Relaxed structures from a DFT study of these cases:
- an O vacancy near the interface of amorphous Al2O3 on amorphous InGaZn4O7
- an O vacancy with added H near the interface of amorphous Al2O3 on amorphous InGaZn4O7

They can include metastable forms and reference structures, such as a clean host or a free molecule. Learned potentials proposed many of the starting structures, and made any amorphous part.

A periodic cell (Al52Ga11HIn11O154Zn44, charge +3), relaxed in r2SCAN:
273
Lattice="11 0 0 0 11 0 0 0 25.5228" pbc="T T T"
Zn 3.476 4.304 0.022
Zn 0.552 1.338 0.219
O 5.417 3.782 0.171
O 8.576 7.753 0.207
Al 10.677 4.525 0.314
Zn 2.237 6.915 0.327
Zn 5.087 8.593 0.411
Ga 6.587 0.476 0.498
Zn 10.508 7.802 0.611
O 6.988 9.71 0.562
In 7.579 5.812 0.708
O 3.192 8.793 0.768
Zn 8.572 2.289 1.399
O 2.974 5.556 1.401
O 6.007 7.183 1.467
O 3.869 1.864 1.651
O 10.401 1.554 1.811
O 6.813 1.351 2.097
O 7.734 3.967 2.066
O 10.863 4.414 2.105
O 0.869 7.538 2.148
In 7.739 8.444 2.135
In 5.664 3.184 2.26
Zn 4.429 6.49 2.372
Zn 1.357 5.634 2.582
O 8.694 6.575 2.573
Zn 2.359 8.857 2.607
Zn 10.677 10.871 2.716
Ga 3.034 0.945 3.027
O 9.548 9.329 2.96
O 1.654 10.656 2.99
Zn 0.321 2.747 3.182
O 4.845 4.864 3.322
In 8.944 4.791 3.64
Zn 10.502 7.675 3.591
O 3.783 7.89 3.622
O 6.955 9.603 3.646
Zn 6.293 0.629 3.846
O 2.149 2.396 3.836
O 4.376 10.976 3.816
O 5.466 2.51 4.368
Zn 5.262 8.956 4.402
O 1.952 5.442 4.46
Ga 8.654 10.031 4.593
O 10.292 0.184 4.749
O 10.21 3.37 4.723
In 3.435 3.819 4.674
Zn 5.75 5.738 4.806
O 0.946 8.408 4.9
Zn 1.075 10.371 5.017
O 9.959 6.317 5.057
Zn 2.609 7.279 5.09
O 7.676 0.463 5.334
O 7.572 5.005 5.277
O 6.372 7.378 5.527
Zn 4.266 0.495 5.698
In 0.385 4.83 5.771
O 8.938 8.674 5.811
Zn 9.44 1.556 5.898
Ga 8.155 6.881 5.876
O 4.655 4.662 6.101
O 2.398 0.191 6.18
In 6.452 3.248 6.157
O 5.089 9.745 6.188
In 10.775 7.992 6.632
O 1.814 3.548 6.698
O 3.249 7.7 6.865
Zn 6.644 10.817 6.872
O 5.38 1.477 7
Zn 1.498 1.625 7.002
O 8.235 2.472 7.132
Zn 5.279 8.094 7.149
Zn 2.788 9.587 7.393
O 0.611 6.173 7.454
O 10.722 1.386 7.645
O 8.766 6.927 7.717
O 0.828 9.325 7.76
Zn 4.704 5.135 7.98
O 6.288 4.056 8.218
Zn 2.323 6.866 8.325
Zn 4.247 1.205 8.542
Zn 9.779 2.851 8.499
Ga 2.006 3.835 8.54
O 5.635 6.799 8.503
O 6.826 9.816 8.491
Zn 7.044 2.315 8.704
Zn 7.348 5.671 8.706
Zn 0.085 10.784 8.752
O 3.847 10.326 8.87
O 2.583 2.122 8.96
Zn 10.37 5.77 8.975
O 3.143 5.133 9.146
In 8.31 8.541 9.054
O 8.874 4.529 9.203
O 0.435 3.975 9.466
O 9.53 10.069 9.789
O 5.729 1.485 9.868
O 2.491 7.664 10.04
O 8.652 2.066 10.104
Zn 5.712 10.305 10.08
O 7.583 7.071 10.366
O 10.62 7.111 10.38
Zn 5.561 7.314 10.369
O 1.137 10.904 10.44
In 2.921 9.657 10.644
Ga 8.573 0.35 10.783
Ga 8.457 3.785 10.873
In 2.134 1.7 10.99
Zn 3.503 5.242 11.183
O 4.824 8.878 11.206
Ga 5.463 2.522 11.323
Ga 1.211 7.27 11.263
Zn 0.429 4.388 11.402
O 7.084 10.607 11.447
O 6.732 3.887 11.459
O 3.682 0.474 11.637
Zn 9.059 6.891 11.608
Zn 10.772 9.822 11.608
O 3.803 3.31 11.655
O 9.586 4.898 11.817
O 5.023 6.186 11.934
O 9.706 0.325 12.248
O 0.718 2.625 12.233
O 1.698 5.69 12.153
O 1.429 8.872 12.279
O 9.306 8.629 12.532
Zn 6.606 5.466 12.728
Zn 4.651 7.953 13.005
Zn 7.615 9.591 12.975
Ga 10.198 1.81 13.081
O 5.584 1.839 13.216
Al 4.254 0.527 13.288
O 8.669 2.861 13.331
Zn 4.452 3.619 13.628
Zn 9.433 4.714 13.78
O 8.198 6.225 13.779
O 3.082 7.287 13.944
O 6.367 8.235 14.047
Al 1.903 8.584 14.02
O 4.461 9.969 13.969
Al 1.827 5.889 14.137
Zn 9.954 7.887 14.131
O 2.939 1.286 14.216
Ga 7.093 2.523 14.22
Zn 1.601 2.785 14.167
O 6.259 4.249 14.328
O 2.887 4.372 14.313
O 0.669 7.318 14.379
O 0.2 4.571 14.454
H 2.455 0.5 14.598
O 0.04 1.612 14.64
O 7.185 10.567 14.636
Al 7.488 7.325 15.018
O 1.876 9.924 15.102
Al 5.696 9.683 15.159
O 8.863 8.216 15.736
O 7.699 1.917 15.901
Al 7.764 0.18 16.129
O 4.754 3.196 16.098
Al 5.989 4.812 16.066
O 1.755 5.703 16.146
Al 3.221 4.266 16.18
Al 0.331 4.388 16.221
O 4.402 5.664 16.246
O 9.54 10.871 16.244
Al 10.554 1.332 16.257
O 1.774 3.166 16.278
O 6.863 6.424 16.343
O 5.408 0.207 16.498
O 5.973 8.806 16.706
Al 1.675 9.992 16.821
O 7.569 4.246 16.886
Al 9.75 9.216 16.881
O 10.334 3.022 16.982
O 10.372 5.82 17.037
O 0.418 8.629 16.962
Al 4.909 1.777 17.122
Al 0.876 6.908 17.141
O 0.909 0.633 17.177
Al 7.842 2.652 17.567
Al 8.659 5.479 17.596
Al 1.808 2.096 17.66
Al 3.602 6.129 17.77
O 7.531 10.847 17.848
Al 6.39 7.452 17.888
O 3.393 1.513 18.006
O 2.885 9.862 18.029
Al 5.887 10.145 17.992
O 3.183 4.446 18.102
O 6.193 2.404 18.255
O 2.203 7.036 18.352
O 9.019 1.781 18.648
O 9.431 9.372 18.619
O 5.04 6.538 18.654
O 7.797 6.6 18.672
O 1.14 2.894 19.046
Al 10.293 3.063 19.029
O 9.075 4.409 19.023
Al 3.346 0.089 19.139
O 6.034 8.774 19.142
Al 8.831 0.054 19.175
O 5.095 0.109 19.364
Al 5.711 3.045 19.801
Al 2.534 4.1 19.758
Al 9.89 8.32 19.945
O 1.085 5.337 19.969
O 6.47 4.613 20.105
O 0.654 8.438 20.058
O 3.96 2.999 20.245
Al 8.188 5.503 20.194
Al 1.928 7.031 20.221
O 10.536 0.279 20.311
Al 5.232 5.846 20.264
O 9.53 6.733 20.492
O 2.324 0.015 20.612
O 3.564 5.498 20.643
Al 5.042 8.548 20.58
O 7.757 10.919 20.561
Al 0.811 10.073 20.67
Al 6.085 0.28 20.902
O 10.406 3.103 20.881
O 3.29 8.224 20.871
O 5.995 2.024 21.206
O 5.872 7.111 21.28
Al 0.404 4.509 21.36
O 9.296 9.045 21.445
Al 10.647 1.526 21.649
O 5.289 9.888 21.663
Al 4.39 2.54 21.925
O 2.025 3.849 21.897
O 8.251 5.535 22.038
O 1.757 6.645 22.073
Al 8.996 7.287 22.171
Al 8.436 10.466 22.186
Al 2.328 0.229 22.479
Al 3.209 5.308 22.491
O 0.806 10.017 22.472
O 3.934 1.022 22.637
O 9.202 1.146 22.551
O 1.095 1.596 22.743
Al 2.928 8.01 22.7
O 4.671 4.047 22.833
O 10.67 4.854 22.938
O 6.824 0.239 22.997
O 4.158 6.779 23.143
O 7.623 7.856 23.094
Al 5.947 7.177 23.158
O 10.392 7.502 23.273
O 7.481 3.355 23.425
Al 8.856 4.586 23.369
O 3.201 9.781 23.419
Al 5.052 10.457 23.385
Al 7.837 1.629 23.553
Al 0.755 6.345 23.64
Al 10.627 9.241 23.617
Al 1.6 3.226 23.653
O 8.987 9.903 23.845
O 2.205 5.038 24.027
Al 5.981 4.183 24.057
O 5.702 8.813 24.111
O 1.888 7.837 24.195
O 6.476 5.838 24.293
O 2.996 2.676 24.613
Al 7.71 8.865 24.571
O 4.999 0.38 25.039
O 0.364 3.114 25.006
Al 2.114 9.527 25.019
O 9.046 4.701 25.143
O 7.978 1.429 25.272
O 0.297 9.459 25.263
O 2.136 0.295 25.433
O 0.327 6.109 25.421
Al 3.577 1.329 25.515

A periodic cell (Al52Ga11HIn11O154Zn44, charge +3), relaxed in r2SCAN:
273
Lattice="11 0 0 0 11 0 0 0 25.5228" pbc="T T T"
Zn 3.474 4.302 0.029
Zn 0.552 1.338 0.225
O 5.417 3.782 0.175
O 8.578 7.753 0.208
Al 10.676 4.524 0.319
Zn 2.23 6.92 0.34
Zn 5.087 8.592 0.419
Ga 6.587 0.474 0.501
Zn 10.504 7.799 0.627
O 6.989 9.71 0.566
In 7.58 5.809 0.714
O 3.191 8.795 0.773
Zn 8.572 2.288 1.398
O 2.976 5.555 1.403
O 6.007 7.182 1.467
O 3.869 1.87 1.646
O 10.4 1.553 1.812
O 6.814 1.352 2.097
O 7.735 3.961 2.071
O 10.864 4.413 2.108
In 7.74 8.441 2.14
O 0.873 7.536 2.151
In 5.664 3.184 2.267
Zn 4.433 6.485 2.376
Zn 1.359 5.631 2.587
O 8.688 6.569 2.564
Zn 2.363 8.859 2.617
Zn 10.681 10.869 2.718
Ga 3.036 0.948 3.022
O 9.552 9.325 2.96
O 1.657 10.659 2.987
Zn 0.322 2.746 3.186
O 4.855 4.867 3.332
In 8.944 4.792 3.643
Zn 10.515 7.682 3.604
O 3.789 7.888 3.621
O 6.959 9.599 3.652
Zn 6.302 0.621 3.841
O 2.154 2.402 3.831
O 4.383 10.975 3.797
O 5.46 2.501 4.375
Zn 5.257 8.961 4.407
O 1.958 5.447 4.46
Ga 8.662 10.031 4.595
O 10.299 0.185 4.747
O 10.215 3.373 4.726
In 3.436 3.823 4.68
Zn 5.751 5.755 4.824
O 0.962 8.415 4.898
O 9.962 6.317 5.046
Zn 1.086 10.38 5.027
Zn 2.623 7.28 5.098
O 7.68 0.46 5.335
O 7.572 5.009 5.279
O 6.389 7.392 5.541
Zn 4.281 0.535 5.672
In 0.39 4.838 5.77
O 8.96 8.677 5.811
Zn 9.45 1.558 5.898
Ga 8.172 6.886 5.881
O 4.658 4.665 6.104
O 2.42 0.214 6.166
In 6.457 3.255 6.156
O 5.053 9.759 6.181
In 10.798 8.019 6.641
O 1.824 3.557 6.696
O 3.276 7.701 6.864
Zn 6.632 10.814 6.862
O 5.392 1.481 7.005
Zn 1.508 1.632 6.996
O 8.241 2.475 7.128
Zn 5.328 8.126 7.177
O 0.623 6.193 7.437
Zn 2.845 9.601 7.366
O 10.731 1.396 7.636
O 8.778 6.93 7.718
O 0.868 9.368 7.733
Zn 4.697 5.127 7.987
O 6.287 4.053 8.217
Zn 2.351 6.86 8.312
O 6.773 9.718 8.428
Zn 9.788 2.858 8.49
Ga 2.008 3.828 8.544
O 5.618 6.788 8.51
Zn 4.258 1.22 8.55
Zn 7.051 2.316 8.695
Zn 7.336 5.678 8.707
Zn 0.123 10.806 8.755
Zn 10.356 5.784 8.934
O 3.869 10.329 8.887
O 2.581 2.112 8.961
In 8.319 8.55 9.064
O 8.871 4.535 9.187
O 3.134 5.131 9.155
O 0.421 3.989 9.44
O 9.543 10.093 9.757
O 5.758 1.464 9.865
O 2.466 7.683 10.021
Zn 5.685 10.268 10.046
O 8.662 2.075 10.108
O 7.569 7.072 10.348
O 10.588 7.143 10.329
Zn 5.553 7.311 10.371
O 1.14 10.918 10.462
In 2.908 9.653 10.646
Ga 8.567 0.356 10.766
Ga 8.475 3.806 10.86
In 2.199 1.703 11.023
Zn 3.499 5.184 11.215
Ga 1.178 7.251 11.212
Ga 5.522 2.524 11.318
O 4.795 8.852 11.253
O 7.121 10.47 11.344
O 6.755 3.912 11.432
Zn 0.416 4.361 11.38
O 3.832 3.264 11.597
Zn 9.041 6.89 11.573
Zn 10.737 9.828 11.584
O 3.679 0.401 11.672
O 9.588 4.931 11.813
O 5.016 6.159 11.913
O 1.663 5.684 12.123
O 0.722 2.616 12.214
O 9.659 0.317 12.264
O 1.364 8.85 12.273
O 9.284 8.609 12.528
Zn 6.544 5.395 12.761
Zn 4.624 7.843 12.989
Zn 7.613 9.599 12.966
O 5.8 1.706 13.083
Ga 10.221 1.808 13.058
Al 4.291 0.6 13.299
O 8.715 2.881 13.332
Zn 4.336 3.361 13.73
Zn 9.413 4.731 13.775
O 8.148 6.231 13.811
O 3.031 7.252 13.907
Al 1.814 8.471 13.959
O 3.289 1.72 14.122
Al 1.769 5.83 14.117
Zn 9.852 7.783 14.119
O 6.271 8.251 14.07
Ga 7.127 2.513 14.184
Zn 1.651 2.69 14.196
O 4.332 10.083 14.156
O 6.208 4.182 14.325
O 2.878 4.429 14.322
O 0.18 4.572 14.445
O 0.596 7.28 14.385
O 0.075 1.547 14.612
O 7.173 10.537 14.64
H 3.043 10.077 14.869
Al 7.411 7.335 15.035
Al 5.684 9.689 15.193
O 2.094 9.763 15.163
O 8.813 8.208 15.744
O 7.716 1.911 15.886
Al 7.754 0.178 16.125
Al 5.951 4.791 16.065
Al 10.552 1.326 16.229
O 4.756 3.249 16.179
Al 3.194 4.306 16.167
Al 0.315 4.385 16.209
O 1.718 5.703 16.154
O 9.54 10.862 16.219
O 1.762 3.172 16.277
O 4.378 5.7 16.258
O 6.825 6.415 16.362
O 5.442 0.222 16.529
O 5.958 8.807 16.729
O 7.565 4.244 16.866
O 0.413 8.644 16.903
Al 9.72 9.211 16.867
Al 1.67 9.975 16.902
O 10.317 3.01 16.951
O 10.346 5.827 17.036
O 0.924 0.617 17.138
Al 4.921 1.793 17.138
Al 0.853 6.902 17.144
Al 1.816 2.094 17.646
Al 7.866 2.658 17.552
Al 8.635 5.479 17.587
Al 3.59 6.139 17.787
O 7.56 10.822 17.847
Al 6.374 7.447 17.905
O 3.398 1.507 18.01
Al 5.91 10.152 18.02
O 3.155 4.463 18.11
O 2.893 9.865 18.076
O 6.225 2.393 18.267
O 2.182 7.053 18.35
O 9.036 1.77 18.64
O 9.457 9.365 18.614
O 5.021 6.551 18.68
O 7.787 6.596 18.679
O 1.132 2.877 19.034
Al 10.292 3.058 19.031
O 9.063 4.396 19.011
Al 8.847 0.049 19.18
Al 3.362 0.108 19.172
O 6.044 8.776 19.16
O 5.11 0.118 19.384
Al 5.726 3.038 19.805
Al 2.531 4.097 19.762
Al 9.893 8.313 19.948
O 1.08 5.333 19.97
O 6.469 4.613 20.109
O 0.657 8.44 20.062
O 3.967 2.996 20.241
Al 8.188 5.497 20.192
Al 1.925 7.028 20.228
O 10.541 0.274 20.317
Al 5.226 5.839 20.279
O 9.534 6.724 20.49
O 2.324 0.018 20.629
Al 5.041 8.542 20.59
O 7.766 10.919 20.561
O 3.556 5.495 20.652
Al 0.814 10.07 20.687
Al 6.098 0.281 20.932
O 10.406 3.103 20.88
O 3.287 8.221 20.878
O 6.001 2.029 21.219
O 5.868 7.106 21.292
Al 0.402 4.511 21.365
O 9.292 9.038 21.441
Al 10.648 1.527 21.652
O 5.286 9.883 21.67
Al 4.391 2.542 21.928
O 2.023 3.845 21.895
O 8.252 5.533 22.038
O 1.752 6.643 22.078
Al 8.994 7.283 22.172
Al 8.445 10.462 22.186
Al 2.327 0.232 22.495
Al 3.206 5.307 22.498
O 0.804 10.015 22.485
O 3.936 1.023 22.64
O 9.204 1.146 22.552
O 1.092 1.597 22.748
Al 2.925 8.008 22.708
O 4.67 4.05 22.834
O 10.667 4.852 22.942
O 6.824 0.238 22.985
O 7.623 7.854 23.097
O 4.154 6.778 23.152
Al 5.946 7.175 23.166
O 10.39 7.501 23.274
O 7.479 3.354 23.427
Al 8.852 4.587 23.373
O 3.201 9.78 23.425
Al 5.048 10.45 23.392
Al 7.836 1.629 23.552
Al 0.752 6.343 23.647
Al 10.628 9.236 23.633
Al 1.598 3.227 23.658
O 8.988 9.901 23.846
O 2.2 5.036 24.028
Al 5.979 4.182 24.062
O 5.702 8.812 24.117
O 1.884 7.837 24.201
O 6.479 5.835 24.295
O 2.999 2.679 24.609
Al 7.712 8.863 24.575
O 5.002 0.379 25.038
O 0.366 3.114 25.011
Al 2.113 9.527 25.027
O 9.045 4.698 25.146
O 7.977 1.425 25.27
O 0.296 9.458 25.276
O 2.136 0.298 25.425
O 0.325 6.108 25.426
Al 3.579 1.331 25.513

A periodic cell (Al52Ga11HIn11O154Zn44, charge +3), relaxed in r2SCAN:
273
Lattice="11 0 0 0 11 0 0 0 25.5228" pbc="T T T"
Al 3.585 1.366 0.001
Zn 3.478 4.341 0.043
Zn 0.546 1.371 0.232
O 5.434 3.849 0.179
O 8.565 7.76 0.188
Al 10.661 4.54 0.342
Zn 2.207 6.968 0.427
Zn 5.091 8.605 0.42
Ga 6.596 0.49 0.506
Zn 10.487 7.827 0.648
O 6.997 9.727 0.566
In 7.57 5.81 0.708
O 3.211 8.845 0.819
Zn 8.576 2.291 1.413
O 2.969 5.568 1.434
O 6.003 7.183 1.461
O 3.885 1.89 1.659
O 10.398 1.555 1.822
O 6.822 1.355 2.108
O 7.739 3.966 2.075
O 10.853 4.416 2.13
In 7.74 8.439 2.128
O 0.89 7.546 2.165
In 5.673 3.191 2.274
Zn 4.443 6.483 2.391
Zn 1.353 5.625 2.618
O 8.694 6.57 2.553
Zn 2.387 8.867 2.667
Zn 10.684 10.861 2.71
O 9.558 9.314 2.947
Ga 3.04 0.949 3.022
O 1.656 10.662 2.998
Zn 0.317 2.738 3.201
O 4.858 4.862 3.346
In 8.949 4.793 3.648
Zn 10.519 7.678 3.619
O 3.794 7.868 3.652
O 6.959 9.581 3.65
Zn 6.298 0.607 3.844
O 2.152 2.396 3.832
O 4.381 10.966 3.793
O 5.465 2.49 4.379
Zn 5.278 8.924 4.428
O 1.954 5.427 4.485
Ga 8.662 10.01 4.591
O 10.292 0.166 4.743
O 10.207 3.353 4.736
In 3.437 3.808 4.686
Zn 5.747 5.739 4.849
O 0.966 8.394 4.915
O 9.971 6.292 5.049
Zn 1.075 10.361 5.031
Zn 2.628 7.253 5.128
O 7.671 0.426 5.342
O 7.574 4.998 5.287
O 6.388 7.379 5.558
Zn 4.273 0.504 5.671
In 0.385 4.806 5.792
O 8.972 8.644 5.79
Zn 9.445 1.529 5.899
Ga 8.171 6.868 5.892
O 4.656 4.638 6.116
O 2.414 0.18 6.17
In 6.457 3.228 6.16
O 5.028 9.727 6.189
O 1.814 3.518 6.712
In 10.793 7.981 6.659
O 3.281 7.649 6.897
Zn 6.624 10.766 6.863
O 5.391 1.44 7.005
Zn 1.501 1.591 7.011
O 8.24 2.442 7.123
Zn 5.345 8.106 7.215
Zn 2.849 9.556 7.352
O 0.61 6.154 7.467
O 10.725 1.336 7.648
O 8.779 6.91 7.726
O 0.88 9.313 7.752
Zn 4.687 5.077 8.005
O 6.279 3.998 8.223
Zn 2.338 6.818 8.341
O 6.757 9.62 8.404
Zn 4.251 1.162 8.545
Zn 9.788 2.809 8.489
O 5.624 6.728 8.516
Ga 1.999 3.774 8.562
Zn 7.041 2.255 8.684
Zn 7.338 5.629 8.699
Zn 0.125 10.748 8.766
O 3.868 10.269 8.886
O 2.565 2.044 8.954
Zn 10.356 5.739 8.978
In 8.316 8.496 9.116
O 8.867 4.485 9.172
O 3.124 5.079 9.173
O 0.414 3.93 9.459
O 9.547 10.045 9.764
O 5.758 1.382 9.853
Zn 5.681 10.198 10.03
O 8.651 2.014 10.093
O 2.424 7.618 10.068
O 7.567 7.005 10.376
O 10.55 7.1 10.377
Zn 5.556 7.229 10.381
O 1.146 10.815 10.489
In 2.915 9.574 10.639
Ga 8.573 0.306 10.774
Ga 8.455 3.743 10.838
In 2.206 1.621 11.021
Zn 3.485 5.083 11.234
O 4.795 8.776 11.245
Ga 5.503 2.442 11.306
Ga 1.14 7.19 11.261
O 7.141 10.364 11.309
O 6.738 3.829 11.423
Zn 0.392 4.238 11.416
O 3.808 3.162 11.571
Zn 9.007 6.811 11.646
Zn 10.744 9.776 11.61
O 3.685 0.313 11.66
O 9.572 4.844 11.796
O 4.991 6.081 11.908
O 1.613 5.6 12.138
O 0.735 2.497 12.227
O 9.648 0.254 12.28
O 1.303 8.741 12.402
O 9.29 8.556 12.564
Zn 6.511 5.305 12.753
O 5.807 1.605 13.05
Zn 4.615 7.766 12.99
Zn 7.599 9.551 12.97
Ga 10.241 1.722 13.111
Al 4.316 0.453 13.283
O 8.729 2.788 13.34
Zn 4.385 3.196 13.8
Zn 9.377 4.659 13.763
O 8.122 6.148 13.751
O 3.002 7.088 13.871
Al 1.89 8.381 14.05
Al 1.79 5.632 14.063
O 6.284 8.171 14.052
O 4.321 9.913 14.098
O 3.356 1.549 14.174
Ga 7.131 2.42 14.154
Zn 1.713 2.488 14.233
Zn 9.931 7.922 14.177
O 6.214 4.083 14.311
O 2.885 4.24 14.258
O 0.159 4.442 14.349
O 0.124 1.394 14.639
O 7.12 10.497 14.626
O 0.616 7.266 14.671
Al 7.441 7.254 14.989
H 2.979 10.019 15.129
Al 5.669 9.587 15.161
O 2.153 9.536 15.395
O 8.774 8.201 15.732
O 7.618 1.877 15.878
Al 5.949 4.737 16.033
O 1.678 5.467 16.005
Al 7.659 0.156 16.13
Al 0.283 4.216 16.129
O 4.386 5.652 16.086
O 4.725 3.222 16.199
Al 3.156 4.246 16.153
O 9.446 10.854 16.205
Al 10.625 1.171 16.282
O 1.774 3.032 16.284
O 6.839 6.376 16.339
O 5.407 0.201 16.532
Al 0.719 6.876 16.545
O 5.915 8.784 16.73
O 10.278 5.725 16.797
O 10.286 2.9 16.926
O 7.544 4.207 16.865
O 0.227 8.579 16.941
Al 9.63 9.242 16.901
Al 4.893 1.77 17.155
Al 1.892 9.249 17.202
O 0.865 0.528 17.34
Al 7.839 2.615 17.524
Al 8.619 5.473 17.512
Al 3.603 6.292 17.521
O 2.267 7.439 17.464
Al 1.761 1.987 17.694
Al 6.382 7.456 17.888
O 7.508 10.818 17.863
O 3.098 4.677 18.046
Al 5.837 10.149 18.034
O 3.391 1.539 18.08
O 3.106 9.836 18.235
O 6.204 2.392 18.264
O 4.968 6.588 18.582
O 7.805 6.617 18.633
O 8.974 1.805 18.696
O 9.422 9.415 18.656
O 1.142 2.999 18.998
Al 10.28 3.072 18.998
O 9.118 4.463 18.976
Al 8.806 0.075 19.186
O 6.028 8.778 19.166
Al 3.396 0.174 19.25
O 5.144 0.165 19.436
Al 2.536 4.208 19.668
Al 5.742 3.086 19.786
Al 9.957 8.348 19.925
O 1.115 5.481 19.972
O 0.745 8.474 20.025
O 6.464 4.678 20.057
Al 8.211 5.543 20.148
O 3.977 3.124 20.21
Al 5.193 5.891 20.196
O 10.551 0.322 20.353
O 9.554 6.777 20.473
Al 1.936 7.063 20.454
Al 5.028 8.595 20.6
O 7.769 10.921 20.594
O 2.321 0.073 20.669
O 3.518 5.61 20.65
Al 0.816 10.118 20.717
O 10.426 3.152 20.86
O 3.272 8.268 20.948
Al 6.114 0.329 20.98
O 5.988 2.089 21.215
Al 0.418 4.558 21.344
O 5.832 7.127 21.261
O 9.409 9.084 21.454
Al 10.652 1.585 21.656
O 5.277 9.919 21.694
Al 4.372 2.605 21.899
O 2.028 3.909 21.91
O 8.273 5.57 22.006
O 1.753 6.693 22.186
Al 9.027 7.321 22.157
Al 8.491 10.489 22.188
Al 2.33 0.279 22.526
Al 3.221 5.339 22.531
O 0.836 10.032 22.517
O 3.932 1.085 22.634
O 9.213 1.189 22.565
O 1.091 1.643 22.767
O 4.664 4.098 22.833
Al 2.955 8.064 22.807
O 10.677 4.887 22.935
O 6.823 0.284 22.982
O 7.63 7.918 23.034
Al 5.965 7.202 23.132
O 4.171 6.811 23.186
O 10.397 7.521 23.306
O 7.48 3.39 23.416
Al 8.85 4.629 23.359
Al 5.061 10.485 23.411
O 3.219 9.828 23.477
Al 7.839 1.667 23.555
Al 10.637 9.262 23.649
Al 1.597 3.268 23.672
Al 0.749 6.357 23.709
O 8.994 9.93 23.854
Al 5.984 4.221 24.051
O 2.205 5.066 24.063
O 5.724 8.832 24.121
O 6.521 5.868 24.255
O 1.899 7.876 24.278
O 3.002 2.714 24.626
Al 7.708 8.882 24.559
O 5.008 0.415 25.045
O 0.365 3.145 25.025
O 9.044 4.717 25.139
Al 2.112 9.568 25.083
O 7.972 1.458 25.274
O 0.288 9.493 25.305
O 2.137 0.339 25.454
O 0.311 6.126 25.466
